Relaxed structures from a DFT study of these cases:
- a single Cu adatom on hydroxylated α-Al2O3(0001), with 15.3 bridging OH per nm²
- a 2-atom Cu cluster on hydroxylated α-Al2O3(0001), with 15.3 bridging OH per nm²
- a 3-atom Cu cluster on hydroxylated α-Al2O3(0001), with 15.3 bridging OH per nm²
- a 4-atom Cu cluster on hydroxylated α-Al2O3(0001), with 15.3 bridging OH per nm²
- a 5-atom Cu cluster on hydroxylated α-Al2O3(0001), with 15.3 bridging OH per nm²
- a 6-atom Cu cluster on hydroxylated α-Al2O3(0001), with 15.3 bridging OH per nm²

They can include metastable forms and reference structures, such as a clean host or a free molecule. Learned potentials proposed many of the starting structures, and made any amorphous part.

A slab (Al49Cu4H21O84), relaxed in r2SCAN+rVV10 with the first 35 atoms held:
158
Lattice="12.5758 0 0 -6.2879 10.891 0 0 0 26" pbc="T T F"
Al 0.001 0 2
Al 8.085 1.556 2
Al 3.594 3.112 2
Al -0.897 4.668 2
Al 7.187 6.224 2
Al 2.696 7.78 2
Al -1.796 9.336 2
O 11.002 0.59 2.137
O 1.299 1.069 2.137
O 3.871 1.453 2.137
O 6.511 2.146 2.137
O 9.383 2.625 2.137
O -0.621 3.009 2.137
O 2.019 3.702 2.137
O 4.892 4.181 2.137
O 7.464 4.565 2.137
O -2.472 5.258 2.137
O 0.401 5.737 2.137
O 2.972 6.121 2.137
O 5.612 6.814 2.137
O -4.091 7.293 2.137
O -1.519 7.677 2.137
O 1.121 8.369 2.137
O 3.994 8.848 2.137
O 6.565 9.233 2.137
O -3.37 9.925 2.137
O -0.498 10.404 2.137
O 2.074 10.788 2.137
Al 5.39 1.038 3.002
Al 0.899 2.594 3.002
Al 8.984 4.149 3.002
Al 4.492 5.705 3.002
Al 0.001 7.261 3.002
Al -4.49 8.817 3.002
Al 3.594 10.373 3.002
Al 2.695 0.518 3.28
Al 10.78 2.074 3.28
Al 6.291 3.631 3.279
Al 1.796 5.188 3.279
Al -2.695 6.743 3.279
Al 5.391 8.299 3.281
Al 0.899 9.854 3.28
O 4.276 0.066 4.28
O 6.789 0.559 4.278
O 9.598 0.932 4.279
O -0.215 1.621 4.282
O 2.296 2.118 4.28
O 5.108 2.489 4.277
O 7.869 3.176 4.281
O 10.382 3.67 4.277
O 0.616 4.044 4.281
O 3.377 4.732 4.28
O 5.89 5.226 4.279
O 8.699 5.6 4.279
O -1.116 6.29 4.278
O 1.4 6.782 4.279
O 4.206 7.154 4.282
O 6.97 7.845 4.282
O -3.093 8.339 4.278
O -0.284 8.712 4.279
O 2.48 9.4 4.28
O 4.993 9.894 4.28
O -4.775 10.269 4.28
Al 3.597 3.11 5.139
Al -0.9 4.667 5.15
Al 0.002 -0.001 5.156
Al 8.088 1.554 5.155
Al 7.189 6.222 5.155
Al 2.695 7.78 5.154
Al -1.797 9.334 5.154
Al 5.392 1.034 5.61
Al 0.895 2.594 5.615
Al 8.98 4.148 5.613
Al 4.492 5.707 5.608
Al -0.005 7.267 5.608
Al -4.494 8.817 5.614
Al 3.593 10.372 5.614
O 8.362 0.119 6.466
O 11.187 0.476 6.472
O 1.114 0.967 6.471
O 3.865 1.672 6.453
O 6.697 2.032 6.466
O 9.199 2.519 6.468
O -0.622 3.233 6.465
O 2.207 3.599 6.482
O 4.704 4.075 6.468
O 7.461 4.788 6.466
O -2.29 5.143 6.468
O 0.205 5.633 6.454
O 2.972 6.332 6.473
O 5.796 6.699 6.47
O 8.298 7.186 6.468
O -1.521 7.901 6.465
O 1.308 8.256 6.464
O 3.808 8.738 6.47
O 6.566 9.457 6.469
O -3.188 9.812 6.47
O -0.684 10.298 6.467
Al 2.693 0.512 7.399
Al 10.782 2.072 7.397
Al 6.3 3.627 7.396
Al 1.769 5.197 7.371
Al -2.694 6.74 7.393
Al 5.395 8.296 7.396
Al 0.901 9.85 7.394
Al 12.554 0.02 7.731
Al 8.065 1.574 7.727
Al 3.592 3.101 7.691
Al -0.924 4.684 7.721
Al 7.166 6.241 7.729
Al 2.678 7.799 7.729
Al -1.818 9.354 7.726
O 5.124 2.647 8.55
O 6.937 0.441 8.61
O 9.605 1.097 8.573
O -0.423 1.542 8.632
O 2.454 2.018 8.611
O 7.666 3.098 8.627
O -2.042 3.554 8.616
O 0.629 4.227 8.572
O 3.239 4.664 8.644
O 6.025 5.112 8.604
H 3.994 5.293 8.596
O 8.707 5.763 8.569
O -1.319 6.209 8.625
O 1.54 6.663 8.576
H -0.569 6.829 8.642
O 4.218 7.309 8.57
O 6.765 7.763 8.632
O -2.947 8.222 8.609
O -0.277 8.877 8.572
O 2.273 9.317 8.631
O 5.138 9.774 8.611
O -4.768 10.445 8.58
O -2.219 10.879 8.625
H 4.82 0.604 8.658
H 0.329 2.157 8.671
H 8.419 3.713 8.658
H 7.52 8.376 8.661
H 3.025 9.934 8.661
H 7.317 0.17 9.45
H -2.569 7.947 9.448
H 9.77 1.356 9.48
H 2.82 1.767 9.469
H 5.234 2.869 9.482
H -1.653 3.284 9.452
H 0.717 4.521 9.493
H 6.36 4.835 9.461
H 8.876 5.998 9.481
H 1.774 6.432 9.488
H 4.371 7.542 9.486
H -0.116 9.137 9.479
H 5.515 9.499 9.45
H -4.603 10.709 9.486
Cu 2.895 4.317 10.514
Cu 4.099 2.615 11.705
Cu 1.18 5.523 11.681
Cu 2.454 3.888 12.673

A slab (Al49Cu4H21O84), relaxed in r2SCAN+rVV10 with the first 35 atoms held:
158
Lattice="12.5758 0 0 -6.2879 10.891 0 0 0 26" pbc="T T F"
Al 0.001 0 2
Al 8.085 1.556 2
Al 3.594 3.112 2
Al -0.897 4.668 2
Al 7.187 6.224 2
Al 2.696 7.78 2
Al -1.796 9.336 2
O 11.002 0.59 2.137
O 1.299 1.069 2.137
O 3.871 1.453 2.137
O 6.511 2.146 2.137
O 9.383 2.625 2.137
O -0.621 3.009 2.137
O 2.019 3.702 2.137
O 4.892 4.181 2.137
O 7.464 4.565 2.137
O -2.472 5.258 2.137
O 0.401 5.737 2.137
O 2.972 6.121 2.137
O 5.612 6.814 2.137
O -4.091 7.293 2.137
O -1.519 7.677 2.137
O 1.121 8.369 2.137
O 3.994 8.848 2.137
O 6.565 9.233 2.137
O -3.37 9.925 2.137
O -0.498 10.404 2.137
O 2.074 10.788 2.137
Al 5.39 1.038 3.002
Al 0.899 2.594 3.002
Al 8.984 4.149 3.002
Al 4.492 5.705 3.002
Al 0.001 7.261 3.002
Al -4.49 8.817 3.002
Al 3.594 10.373 3.002
Al 2.695 0.518 3.279
Al 10.78 2.075 3.282
Al 6.291 3.632 3.278
Al 1.796 5.187 3.283
Al -2.694 6.742 3.281
Al 5.391 8.299 3.283
Al 0.898 9.854 3.28
O 4.273 0.065 4.269
O 6.79 0.555 4.269
O 9.597 0.929 4.278
O -0.217 1.623 4.282
O 2.293 2.122 4.279
O 5.105 2.491 4.268
O 7.876 3.181 4.27
O 10.386 3.671 4.278
O 0.619 4.047 4.286
O 3.373 4.737 4.283
O 5.888 5.227 4.279
O 8.703 5.601 4.279
O -1.111 6.288 4.282
O 1.401 6.784 4.292
O 4.205 7.156 4.29
O 6.969 7.843 4.282
O -3.094 8.335 4.274
O -0.279 8.707 4.282
O 2.478 9.397 4.287
O 4.988 9.89 4.285
O -4.778 10.268 4.277
Al 8.084 1.558 5.141
Al 3.598 3.111 5.136
Al -1.801 9.334 5.142
Al 0.001 0 5.154
Al -0.897 4.667 5.155
Al 7.191 6.219 5.156
Al 2.696 7.78 5.161
Al 5.391 1.039 5.602
Al 0.898 2.596 5.617
Al 8.986 4.148 5.612
Al 4.492 5.706 5.613
Al -0.004 7.265 5.618
Al -4.499 8.81 5.613
Al 3.591 10.375 5.614
O 3.853 1.668 6.43
O 6.714 2.049 6.41
O -0.698 10.289 6.432
O 8.36 0.105 6.466
O 11.186 0.477 6.47
O 1.112 0.964 6.464
O 9.212 2.514 6.456
O -0.616 3.236 6.47
O 2.208 3.602 6.493
O 4.697 4.075 6.461
O 7.463 4.789 6.455
O -2.283 5.144 6.468
O 0.218 5.636 6.475
O 2.971 6.329 6.493
O 5.795 6.701 6.469
O 8.297 7.182 6.467
O -1.526 7.893 6.462
O 1.31 8.262 6.504
O 3.796 8.743 6.494
O 6.559 9.454 6.465
O -3.195 9.806 6.455
Al 2.69 0.505 7.382
Al 10.787 2.073 7.402
Al 6.305 3.622 7.373
Al 1.781 5.184 7.399
Al -2.697 6.736 7.4
Al 5.401 8.292 7.399
Al 0.863 9.871 7.378
Al 12.554 0.018 7.728
Al 8.077 1.582 7.705
Al 3.596 3.092 7.69
Al -0.92 4.686 7.73
Al 7.164 6.232 7.734
Al 2.683 7.791 7.742
Al -1.828 9.344 7.708
O 6.895 0.475 8.479
O 5.152 2.61 8.47
H 4.8 0.609 8.599
O 9.604 1.094 8.565
O -0.419 1.538 8.629
O 2.465 1.999 8.609
O 7.667 3.094 8.601
O -2.041 3.555 8.61
O 0.634 4.225 8.588
O 6.024 5.099 8.589
H 3.995 5.256 8.631
O 8.706 5.759 8.567
O -1.323 6.205 8.632
O 1.573 6.658 8.634
O 4.223 7.315 8.58
O 6.762 7.758 8.63
O -2.952 8.222 8.602
O -0.284 8.9 8.575
O 5.133 9.778 8.608
H 3.079 9.95 8.636
O -4.77 10.436 8.568
O -2.227 10.87 8.594
H 0.337 2.146 8.668
H 8.412 3.715 8.654
O 3.252 4.621 8.727
H -0.587 6.838 8.675
H 7.518 8.369 8.663
O 2.316 9.338 8.719
H 5.344 2.622 9.429
H 6.806 0.442 9.459
H 9.713 1.33 9.488
H 2.85 1.721 9.45
H -1.692 3.278 9.46
H 0.742 4.493 9.502
H 6.301 4.79 9.458
H 8.873 5.971 9.485
H 1.912 6.413 9.498
H 4.426 7.512 9.494
H -2.594 7.973 9.457
H -0.222 9.239 9.487
H 5.492 9.518 9.46
H -4.59 10.681 9.476
Cu 3.826 3.771 10.495
Cu 1.563 9.909 10.5
Cu 6.188 0.195 11.55
Cu 5.271 2.432 11.659

A slab (Al49Cu4H21O84), relaxed in r2SCAN+rVV10 with the first 35 atoms held:
158
Lattice="12.5758 0 0 -6.2879 10.891 0 0 0 26" pbc="T T F"
Al 0.001 0 2
Al 8.085 1.556 2
Al 3.594 3.112 2
Al -0.897 4.668 2
Al 7.187 6.224 2
Al 2.696 7.78 2
Al -1.796 9.336 2
O 11.002 0.59 2.137
O 1.299 1.069 2.137
O 3.871 1.453 2.137
O 6.511 2.146 2.137
O 9.383 2.625 2.137
O -0.621 3.009 2.137
O 2.019 3.702 2.137
O 4.892 4.181 2.137
O 7.464 4.565 2.137
O -2.472 5.258 2.137
O 0.401 5.737 2.137
O 2.972 6.121 2.137
O 5.612 6.814 2.137
O -4.091 7.293 2.137
O -1.519 7.677 2.137
O 1.121 8.369 2.137
O 3.994 8.848 2.137
O 6.565 9.233 2.137
O -3.37 9.925 2.137
O -0.498 10.404 2.137
O 2.074 10.788 2.137
Al 5.39 1.038 3.002
Al 0.899 2.594 3.002
Al 8.984 4.149 3.002
Al 4.492 5.705 3.002
Al 0.001 7.261 3.002
Al -4.49 8.817 3.002
Al 3.594 10.373 3.002
Al 2.694 0.52 3.279
Al 10.78 2.075 3.282
Al 6.29 3.631 3.281
Al 1.797 5.187 3.281
Al -2.694 6.741 3.281
Al 5.391 8.298 3.282
Al 0.9 9.854 3.279
O 4.273 0.066 4.275
O 6.789 0.559 4.276
O 9.596 0.931 4.28
O -0.216 1.621 4.28
O 2.297 2.116 4.279
O 5.102 2.488 4.279
O 7.87 3.177 4.279
O 10.382 3.67 4.278
O 0.614 4.045 4.279
O 3.377 4.734 4.281
O 5.891 5.227 4.279
O 8.7 5.601 4.278
O -1.112 6.287 4.279
O 1.4 6.784 4.28
O 4.209 7.157 4.28
O 6.971 7.845 4.282
O -3.094 8.341 4.276
O -0.28 8.711 4.276
O 2.481 9.399 4.281
O 4.992 9.893 4.28
O -4.775 10.268 4.281
Al 2.699 7.778 5.15
Al -1.794 9.335 5.133
Al 12.575 -0.001 5.154
Al 8.086 1.556 5.155
Al 3.591 3.113 5.154
Al -0.899 4.666 5.156
Al 7.19 6.221 5.156
Al 5.389 1.043 5.601
Al 0.892 2.599 5.611
Al 8.982 4.146 5.614
Al 4.493 5.704 5.613
Al 0.003 7.258 5.612
Al -4.494 8.817 5.614
Al 3.592 10.373 5.612
O -1.53 7.893 6.445
O -0.695 10.295 6.444
O 8.359 0.109 6.469
O 11.186 0.475 6.47
O 1.107 0.965 6.463
O 3.869 1.667 6.47
O 6.697 2.037 6.454
O 9.196 2.513 6.468
O -0.622 3.233 6.467
O 2.205 3.587 6.469
O 4.705 4.071 6.467
O 7.465 4.789 6.465
O -2.288 5.143 6.468
O 0.216 5.632 6.469
O 2.972 6.342 6.465
O 5.799 6.7 6.47
O 8.301 7.189 6.47
O 1.315 8.261 6.474
O 3.808 8.744 6.478
O 6.568 9.458 6.47
O -3.186 9.82 6.478
Al 2.674 0.528 7.373
Al 10.78 2.071 7.399
Al 6.295 3.627 7.39
Al 1.797 5.181 7.399
Al -2.696 6.734 7.395
Al 5.401 8.296 7.398
Al 0.884 9.857 7.377
Al 12.556 0.019 7.729
Al 8.063 1.57 7.731
Al 3.577 3.134 7.729
Al -0.921 4.686 7.729
Al 7.166 6.24 7.73
Al 2.689 7.78 7.716
Al -1.804 9.32 7.683
O 6.901 0.447 8.546
H 4.9 0.633 8.505
O -0.27 8.872 8.526
O 4.147 0.009 8.618
O 9.604 1.087 8.564
O -0.422 1.54 8.626
O 2.448 1.994 8.595
O 5.118 2.645 8.56
O 7.66 3.092 8.624
O 10.522 3.554 8.604
O 0.621 4.215 8.574
O 3.168 4.651 8.628
O 6.035 5.107 8.603
O 8.708 5.775 8.573
O -1.324 6.211 8.62
O 1.55 6.679 8.607
O 4.225 7.317 8.567
O 6.766 7.763 8.63
O -2.931 8.241 8.616
O 5.143 9.78 8.612
H 3.076 9.955 8.621
O -4.75 10.448 8.574
H 0.323 2.162 8.654
H 8.415 3.702 8.661
H 3.921 5.265 8.663
H -0.575 6.83 8.661
H 7.522 8.373 8.67
O 2.325 9.326 8.662
H 6.394 4.83 9.449
H 7.009 0.232 9.493
H 9.744 1.277 9.492
H 2.732 1.771 9.487
H 5.295 2.831 9.482
H -1.706 3.284 9.457
H 0.781 4.459 9.486
H 8.877 6.015 9.484
H 1.879 6.426 9.472
H 4.398 7.526 9.485
H -2.552 7.968 9.458
H -0.154 9.075 9.482
H 5.497 9.513 9.464
H -4.619 10.689 9.495
Cu -2.058 10.625 10.527
Cu 1.59 9.43 10.556
Cu -0.205 9.939 11.819
Cu -2.317 10.493 12.738

A slab (Al49Cu4H21O84), relaxed in r2SCAN+rVV10 with the first 35 atoms held:
158
Lattice="12.5758 0 0 -6.2879 10.891 0 0 0 26" pbc="T T F"
Al 0.001 0 2
Al 8.085 1.556 2
Al 3.594 3.112 2
Al -0.897 4.668 2
Al 7.187 6.224 2
Al 2.696 7.78 2
Al -1.796 9.336 2
O 11.002 0.59 2.137
O 1.299 1.069 2.137
O 3.871 1.453 2.137
O 6.511 2.146 2.137
O 9.383 2.625 2.137
O -0.621 3.009 2.137
O 2.019 3.702 2.137
O 4.892 4.181 2.137
O 7.464 4.565 2.137
O -2.472 5.258 2.137
O 0.401 5.737 2.137
O 2.972 6.121 2.137
O 5.612 6.814 2.137
O -4.091 7.293 2.137
O -1.519 7.677 2.137
O 1.121 8.369 2.137
O 3.994 8.848 2.137
O 6.565 9.233 2.137
O -3.37 9.925 2.137
O -0.498 10.404 2.137
O 2.074 10.788 2.137
Al 5.39 1.038 3.002
Al 0.899 2.594 3.002
Al 8.984 4.149 3.002
Al 4.492 5.705 3.002
Al 0.001 7.261 3.002
Al -4.49 8.817 3.002
Al 3.594 10.373 3.002
Al 2.696 0.52 3.282
Al 10.78 2.075 3.282
Al 6.289 3.628 3.281
Al 1.796 5.185 3.282
Al -2.691 6.743 3.279
Al 5.389 8.301 3.279
Al 0.898 9.855 3.281
O 4.276 0.068 4.282
O 6.788 0.561 4.277
O 9.596 0.932 4.277
O -0.215 1.62 4.279
O 2.297 2.114 4.28
O 5.104 2.493 4.282
O 7.867 3.178 4.281
O 10.38 3.671 4.276
O 0.615 4.043 4.279
O 3.378 4.733 4.284
O 5.888 5.229 4.281
O 8.699 5.601 4.274
O -1.114 6.289 4.279
O 1.401 6.78 4.278
O 4.207 7.154 4.284
O 6.971 7.844 4.278
O -3.09 8.341 4.277
O -0.282 8.712 4.277
O 2.48 9.4 4.279
O 4.992 9.892 4.278
O -4.775 10.267 4.278
Al 7.19 6.223 5.13
Al 2.69 7.778 5.149
Al 0 0.002 5.154
Al 8.085 1.553 5.155
Al 3.59 3.109 5.159
Al -0.896 4.665 5.152
Al -1.789 9.337 5.154
Al 5.387 1.038 5.616
Al 0.892 2.59 5.618
Al 8.985 4.144 5.61
Al 4.485 5.707 5.608
Al -0.001 7.261 5.612
Al -4.482 8.826 5.602
Al 3.587 10.377 5.612
O 8.359 0.12 6.463
O 11.187 0.475 6.459
O 1.112 0.958 6.469
O 3.872 1.683 6.472
O 6.69 2.036 6.468
O 9.194 2.516 6.463
O -0.631 3.229 6.459
O 2.203 3.588 6.473
O 4.7 4.091 6.483
O 7.459 4.79 6.455
O -2.29 5.149 6.462
O 0.208 5.627 6.461
O 2.971 6.334 6.482
O 5.803 6.715 6.477
O 8.315 7.189 6.455
O -1.515 7.904 6.462
O 1.31 8.254 6.462
O 3.805 8.732 6.462
O 6.568 9.449 6.456
O -3.182 9.816 6.466
O -0.678 10.299 6.465
Al 2.697 0.516 7.403
Al 10.776 2.068 7.395
Al 6.284 3.624 7.391
Al 1.767 5.171 7.393
Al -2.665 6.749 7.397
Al 5.385 8.32 7.356
Al 0.909 9.851 7.398
Al 12.55 0.018 7.733
Al 8.06 1.585 7.731
Al 3.568 3.128 7.739
Al -0.941 4.68 7.727
Al 7.24 6.231 7.674
Al 2.677 7.784 7.718
Al -1.807 9.363 7.727
H 5.254 5.702 8.534
H 7.584 8.451 8.534
O 6.938 0.445 8.604
O 9.598 1.099 8.565
O -0.435 1.535 8.625
O 2.437 1.99 8.603
O 5.111 2.701 8.589
O 7.643 3.12 8.607
O 10.506 3.552 8.598
O 0.589 4.198 8.558
O 6.064 5.167 8.615
O 8.733 5.765 8.554
O -1.313 6.213 8.619
O 1.534 6.67 8.591
H -0.554 6.821 8.642
O 4.242 7.276 8.599
O 6.851 7.798 8.594
O -2.947 8.232 8.592
O -0.27 8.881 8.568
O 2.287 9.302 8.621
O 5.125 9.758 8.568
O -4.771 10.417 8.559
O -2.217 10.878 8.627
H 4.82 0.604 8.67
H 0.315 2.151 8.661
H 8.395 3.732 8.669
O 3.075 4.606 8.67
H 3.035 9.924 8.654
H 3.661 5.322 8.92
H 7.283 0.199 9.466
H 9.786 1.296 9.483
H 2.775 1.726 9.462
H 5.308 2.981 9.487
H -1.727 3.291 9.455
H 0.796 4.38 9.474
H 8.826 5.934 9.495
H 1.77 6.467 9.497
H 4.343 7.625 9.5
H -2.636 7.967 9.461
H -0.105 9.115 9.482
H 5.335 9.571 9.504
H -4.637 10.577 9.494
Cu 6.464 7.698 10.5
Cu 6.361 5.284 10.648
Cu 5.442 8.967 12.094
Cu 5.974 6.644 12.433

A slab (Al49Cu4H21O84), relaxed in PBEsol with the first 35 atoms held:
158
Lattice="12.5758 0 0 -6.2879 10.891 0 0 0 26" pbc="T T F"
Al 0.001 0 2
Al 8.085 1.556 2
Al 3.594 3.112 2
Al -0.897 4.668 2
Al 7.187 6.224 2
Al 2.696 7.78 2
Al -1.796 9.336 2
O 11.002 0.59 2.137
O 1.299 1.069 2.137
O 3.871 1.453 2.137
O 6.511 2.146 2.137
O 9.383 2.625 2.137
O -0.621 3.009 2.137
O 2.019 3.702 2.137
O 4.892 4.181 2.137
O 7.464 4.565 2.137
O -2.472 5.258 2.137
O 0.401 5.737 2.137
O 2.972 6.121 2.137
O 5.612 6.814 2.137
O -4.091 7.293 2.137
O -1.519 7.677 2.137
O 1.121 8.369 2.137
O 3.994 8.848 2.137
O 6.565 9.233 2.137
O -3.37 9.925 2.137
O -0.498 10.404 2.137
O 2.074 10.788 2.137
Al 5.39 1.038 3.002
Al 0.899 2.594 3.002
Al 8.984 4.149 3.002
Al 4.492 5.705 3.002
Al 0.001 7.261 3.002
Al -4.49 8.817 3.002
Al 3.594 10.373 3.002
Al 2.695 0.518 3.291
Al 10.78 2.075 3.293
Al 6.291 3.631 3.289
Al 1.796 5.187 3.295
Al -2.694 6.742 3.293
Al 5.391 8.299 3.295
Al 0.898 9.854 3.291
O 4.272 0.066 4.278
O 6.789 0.554 4.277
O 9.6 0.929 4.287
O -0.218 1.625 4.292
O 2.291 2.12 4.288
O 5.107 2.491 4.277
O 7.875 3.182 4.278
O 10.385 3.669 4.287
O 0.621 4.047 4.296
O 3.372 4.739 4.292
O 5.887 5.225 4.288
O 8.705 5.601 4.288
O -1.112 6.29 4.292
O 1.4 6.782 4.303
O 4.207 7.157 4.301
O 6.967 7.844 4.291
O -3.095 8.333 4.284
O -0.277 8.707 4.291
O 2.477 9.398 4.297
O 4.987 9.888 4.294
O -4.776 10.268 4.286
Al 0.001 0 5.167
Al 8.085 1.557 5.153
Al 3.597 3.111 5.151
Al -0.897 4.667 5.168
Al 7.191 6.219 5.169
Al 2.696 7.78 5.176
Al -1.801 9.333 5.156
Al 5.391 1.039 5.614
Al 0.897 2.596 5.629
Al 8.985 4.147 5.623
Al 4.491 5.705 5.625
Al -0.004 7.265 5.631
Al -4.5 8.81 5.624
Al 3.591 10.374 5.626
O 3.851 1.669 6.445
O 6.715 2.051 6.425
O -0.698 10.287 6.45
O 8.36 0.105 6.485
O 11.186 0.477 6.49
O 1.111 0.964 6.483
O 9.211 2.513 6.474
O -0.616 3.237 6.489
O 2.208 3.601 6.515
O 4.696 4.074 6.481
O 7.463 4.79 6.473
O -2.284 5.143 6.489
O 0.217 5.637 6.496
O 2.973 6.33 6.514
O 5.795 6.7 6.489
O 8.296 7.182 6.486
O -1.525 7.895 6.482
O 1.31 8.262 6.528
O 3.796 8.743 6.515
O 6.559 9.455 6.482
O -3.195 9.805 6.474
Al 2.689 0.505 7.402
Al 10.787 2.073 7.421
Al 6.304 3.621 7.394
Al 1.781 5.184 7.421
Al -2.699 6.736 7.418
Al 5.402 8.292 7.418
Al 0.862 9.872 7.404
Al 8.074 1.583 7.731
Al 3.595 3.092 7.72
Al -1.83 9.346 7.737
Al 12.552 0.019 7.755
Al -0.923 4.688 7.758
Al 7.162 6.232 7.762
Al 2.683 7.792 7.772
O 6.882 0.475 8.506
O 5.157 2.591 8.495
H 4.821 0.63 8.603
O 9.606 1.078 8.592
O 2.456 1.993 8.643
O 7.673 3.104 8.632
O -2.046 3.549 8.647
O 0.636 4.212 8.617
O 6.014 5.095 8.62
O 8.708 5.742 8.594
O 4.227 7.297 8.608
O -2.958 8.216 8.637
O -0.282 8.888 8.609
O 5.128 9.771 8.643
O -4.769 10.419 8.596
O -2.221 10.883 8.621
O -0.415 1.547 8.661
H 0.356 2.162 8.685
H 8.429 3.737 8.67
H 4.02 5.267 8.667
O -1.32 6.215 8.665
O 1.572 6.651 8.671
H -0.573 6.858 8.694
O 6.767 7.767 8.663
H 7.537 8.386 8.681
H 3.096 9.973 8.674
O 3.261 4.625 8.773
O 2.324 9.345 8.761
H 6.838 0.413 9.503
H 9.711 1.347 9.516
H 2.896 1.693 9.465
H 5.337 2.634 9.473
H -1.636 3.232 9.469
H 0.742 4.518 9.53
H 6.328 4.749 9.475
H 8.876 5.994 9.513
H 1.973 6.37 9.51
H 4.435 7.535 9.522
H -2.542 7.931 9.468
H -0.207 9.26 9.523
H 5.546 9.475 9.469
H -4.586 10.706 9.502
Cu 3.841 3.751 10.516
Cu 1.569 9.884 10.529
Cu 6.205 0.175 11.586
Cu 5.284 2.402 11.673

A slab (Al49Cu4H21O84), relaxed in rev-vdW-DF2 with the first 35 atoms held:
158
Lattice="12.5758 0 0 -6.2879 10.891 0 0 0 26" pbc="T T F"
Al 0.001 0 2
Al 8.085 1.556 2
Al 3.594 3.112 2
Al -0.897 4.668 2
Al 7.187 6.224 2
Al 2.696 7.78 2
Al -1.796 9.336 2
O 11.002 0.59 2.137
O 1.299 1.069 2.137
O 3.871 1.453 2.137
O 6.511 2.146 2.137
O 9.383 2.625 2.137
O -0.621 3.009 2.137
O 2.019 3.702 2.137
O 4.892 4.181 2.137
O 7.464 4.565 2.137
O -2.472 5.258 2.137
O 0.401 5.737 2.137
O 2.972 6.121 2.137
O 5.612 6.814 2.137
O -4.091 7.293 2.137
O -1.519 7.677 2.137
O 1.121 8.369 2.137
O 3.994 8.848 2.137
O 6.565 9.233 2.137
O -3.37 9.925 2.137
O -0.498 10.404 2.137
O 2.074 10.788 2.137
Al 5.39 1.038 3.002
Al 0.899 2.594 3.002
Al 8.984 4.149 3.002
Al 4.492 5.705 3.002
Al 0.001 7.261 3.002
Al -4.49 8.817 3.002
Al 3.594 10.373 3.002
Al 2.695 0.518 3.299
Al 10.78 2.075 3.302
Al 6.291 3.631 3.297
Al 1.796 5.187 3.303
Al -2.694 6.742 3.301
Al 5.391 8.299 3.303
Al 0.898 9.854 3.3
O 4.271 0.065 4.288
O 6.791 0.554 4.288
O 9.599 0.931 4.297
O -0.219 1.623 4.301
O 2.293 2.119 4.298
O 5.107 2.493 4.288
O 7.874 3.181 4.289
O 10.387 3.669 4.297
O 0.62 4.048 4.305
O 3.372 4.737 4.302
O 5.889 5.225 4.298
O 8.704 5.602 4.298
O -1.113 6.289 4.302
O 1.402 6.782 4.311
O 4.207 7.158 4.309
O 6.967 7.843 4.301
O -3.093 8.333 4.293
O -0.278 8.709 4.301
O 2.477 9.397 4.306
O 4.989 9.889 4.304
O -4.777 10.269 4.296
Al 0.001 0 5.182
Al 8.084 1.558 5.169
Al 3.598 3.111 5.166
Al -0.898 4.667 5.183
Al 7.191 6.219 5.184
Al 2.696 7.78 5.189
Al -1.8 9.334 5.171
Al 5.39 1.039 5.631
Al 0.898 2.596 5.645
Al 8.985 4.147 5.64
Al 4.492 5.705 5.642
Al -0.005 7.265 5.647
Al -4.499 8.81 5.641
Al 3.591 10.374 5.643
O 8.36 0.104 6.507
O 11.186 0.478 6.51
O 1.113 0.964 6.504
O 3.853 1.668 6.469
O 6.712 2.049 6.452
O 9.212 2.514 6.497
O -0.616 3.235 6.511
O 2.207 3.603 6.533
O 4.699 4.075 6.502
O 7.462 4.787 6.496
O -2.285 5.145 6.509
O 0.218 5.637 6.516
O 2.972 6.329 6.534
O 5.795 6.701 6.509
O 8.298 7.183 6.508
O -1.526 7.893 6.503
O 1.31 8.263 6.543
O 3.799 8.743 6.534
O 6.56 9.453 6.505
O -3.196 9.807 6.494
O -0.696 10.289 6.472
Al 2.691 0.505 7.428
Al 10.788 2.073 7.448
Al 6.304 3.619 7.424
Al 1.781 5.185 7.445
Al -2.697 6.736 7.446
Al 5.403 8.292 7.446
Al 0.865 9.87 7.427
Al 3.595 3.095 7.747
Al 12.554 0.019 7.781
Al 8.075 1.581 7.76
Al -0.922 4.688 7.784
Al 7.163 6.233 7.787
Al 2.684 7.792 7.796
Al -1.829 9.347 7.763
O 6.884 0.472 8.546
O 5.151 2.597 8.536
H 4.819 0.626 8.648
O 9.608 1.08 8.623
O 0.636 4.213 8.646
O 6.013 5.1 8.65
O 8.709 5.745 8.626
O 4.227 7.299 8.638
O -0.28 8.885 8.631
O -4.768 10.421 8.627
O -0.413 1.545 8.691
O 2.449 2.001 8.666
H 0.356 2.158 8.727
O 7.673 3.099 8.665
O -2.051 3.555 8.673
H 8.427 3.727 8.714
H 4.015 5.266 8.697
O -1.318 6.214 8.695
O 1.562 6.66 8.693
H -0.572 6.854 8.733
O 6.769 7.764 8.693
O -2.962 8.223 8.665
H 7.535 8.381 8.725
O 5.124 9.778 8.67
H 3.094 9.967 8.703
O -2.22 10.881 8.653
O 3.257 4.628 8.793
O 2.324 9.342 8.784
H 6.849 0.409 9.536
H 2.842 1.723 9.515
H 5.324 2.652 9.507
H -1.684 3.268 9.524
H 6.306 4.79 9.524
H -2.587 7.965 9.522
H 5.5 9.511 9.524
H -4.587 10.681 9.541
H 9.717 1.328 9.553
H 0.743 4.491 9.567
H 8.875 5.973 9.551
H 1.916 6.407 9.56
H 4.429 7.514 9.559
H -0.201 9.222 9.553
Cu 3.793 3.813 10.619
Cu 1.6 9.855 10.624
Cu 6.23 0.184 11.692
Cu 5.262 2.444 11.777
